Hexagonal GaHfN2F from first principles

The formula and the starting structure were drawn at random, so another structure may well be more stable.

Method
The geometry is from PBE (VASP, 520 eV cutoff) under symmetry constraints. Single-point runs followed with G0W0@PBE (VASP). Values from the machine-learned potential PET-MAD-S 1.6 follow a separate relaxation.

Computing times, on virtual CPUs of a shared server
Method | k-points | One run
PBE (VASP) | 12×12×6 | not given
MS2 (VASP) | 12×12×6 | not given
HSE06@PBE (GPAW) | 7×7×3 | 3.1 min on 2 CPUs
G0W0@PBE (VASP) | 5×5×3 | not given
PET-MAD-S 1.6 | n/a | under 1 s on 1 CPU
One run is the wall time to compute the 5-atom cell from scratch, at fixed geometry with those k-points, plus any analysis of its bands, orbitals and charges, which differs between methods.

A machine-learned potential finds that this structure, once disturbed, distorts and gains at least 188 meV per atom. The G0W0@PBE gap is rough, as its k-mesh is coarse.

Properties
Property | Method and value
Band gap (eV) | PBE gives 1.52, G0W0@PBE gives 2.44
Formation energy (eV/atom) | PBE gives −1.161, PET-MAD-S 1.6 gives −1.387
Volume per atom (Å³) | PBE gives 12.44, PET-MAD-S 1.6 gives 11.99
Bulk modulus (GPa) | PET-MAD-S 1.6 gives 187
Harmonic-mean electron mass (m_e) | PBE gives 0.205
Harmonic-mean hole mass (m_e) | PBE gives 0.26

In PBE the gap is direct; the valence edge is mainly N p; the conduction edge is mainly Ga s and Hf d.

Stability
At 0 K, PET-MAD-S 1.6 finds no imaginary vibration in a supercell of 20 atoms.

Structure
data_GaHfN2F
_symmetry_space_group_name_H-M 'P-6m2'
_symmetry_Int_Tables_number 187
_cell_length_a 3.426
_cell_length_b 3.426
_cell_length_c 6.117
_cell_angle_alpha 90
_cell_angle_beta 90
_cell_angle_gamma 120
loop_
_atom_site_label
_atom_site_fract_x
_atom_site_fract_y
_atom_site_fract_z
N1 0 0 0.3084
F1 0.3333 0.6667 0
Ga1 0 0 0
Hf1 0.3333 0.6667 0.5

Hf has 6 N at 2.30 Å; Ga has 3 F at 1.98 and 2 N at 1.89 Å.